Relaxed crystal structures

TiIn3 (Cmmm), relaxed in r2SCAN:
{"group": "Cmmm", "cell": {"a": 9.777, "b": 11.989, "c": 3.034}, "sites": [["Ti", "4j", 0, 0.1717, 0.5], ["In", "4e", 0.25, 0.25, 0], ["In", "4g", 0.1642, 0, 0], ["In", "4i", 0, 0.3852, 0]]}

Ti2In5 (Cmmm), relaxed in r2SCAN:
{"group": "Cmmm", "cell": {"a": 7.881, "b": 12.598, "c": 3.066}, "sites": [["Ti", "4j", 0, 0.2022, 0.5], ["In", "2a", 0, 0, 0], ["In", "8p", 0.3138, 0.131, 0]]}

Ti2In5 (Cmmm), relaxed in r2SCAN:
{"group": "Cmmm", "cell": {"a": 5.516, "b": 18.897, "c": 2.975}, "sites": [["Ti", "4j", 0, 0.1329, 0.5], ["In", "2a", 0, 0, 0], ["In", "4i", 0, 0.3987, 0], ["In", "4e", 0.25, 0.25, 0]]}

TaIn3 (I4/mmm), relaxed in r2SCAN:
{"group": "I4/mmm", "cell": {"a": 4.185, "c": 9.443}, "sites": [["Ta", "2a", 0, 0, 0], ["In", "2b", 0, 0, 0.5], ["In", "4d", 0, 0.5, 0.25]]}

Ti3In5 (Cmmm), relaxed in r2SCAN:
{"group": "Cmmm", "cell": {"a": 12.161, "b": 6.079, "c": 4.316}, "sites": [["In", "2a", 0, 0, 0], ["Ti", "2b", 0.5, 0, 0], ["Ti", "4g", 0.2381, 0, 0], ["In", "8q", 0.1298, 0.2621, 0.5]]}

TiIn7 (Amm2), relaxed in r2SCAN:
{"group": "Amm2", "cell": {"a": 3.071, "b": 17.143, "c": 7.559}, "sites": [["Ti", "2b", 0.5, 0, 0], ["In", "2a", 0, 0, 0.3455], ["In", "4d", 0, 0.1492, 0.1046], ["In", "4d", 0, 0.088, 0.7078], ["In", "4e", 0.5, 0.2043, 0.4553]]}

Ti3In4 (I4/mmm), relaxed in r2SCAN:
{"group": "I4/mmm", "cell": {"a": 3.035, "c": 30.304}, "sites": [["Ti", "2a", 0, 0, 0], ["Ti", "4e", 0, 0, 0.1388], ["In", "4e", 0, 0, 0.4308], ["In", "4e", 0, 0, 0.2937]]}

Ti3In5 (Cmmm), relaxed in r2SCAN:
{"group": "Cmmm", "cell": {"a": 9.175, "b": 11.851, "c": 2.995}, "sites": [["Ti", "4j", 0, 0.2237, 0.5], ["Ti", "2c", 0.5, 0, 0.5], ["In", "2a", 0, 0, 0], ["In", "8p", 0.2801, 0.1301, 0]]}

Ti2In5C (P-3m1), relaxed in r2SCAN:
{"group": "P-3m1", "cell": {"a": 3.211, "c": 18.15}, "sites": [["C", "1a", 0, 0, 0], ["Ti", "2d", "1/3", "2/3", 0.0597], ["In", "2d", "1/3", "2/3", 0.8099], ["In", "2d", "1/3", "2/3", 0.337], ["In", "1b", 0, 0, 0.5]]}
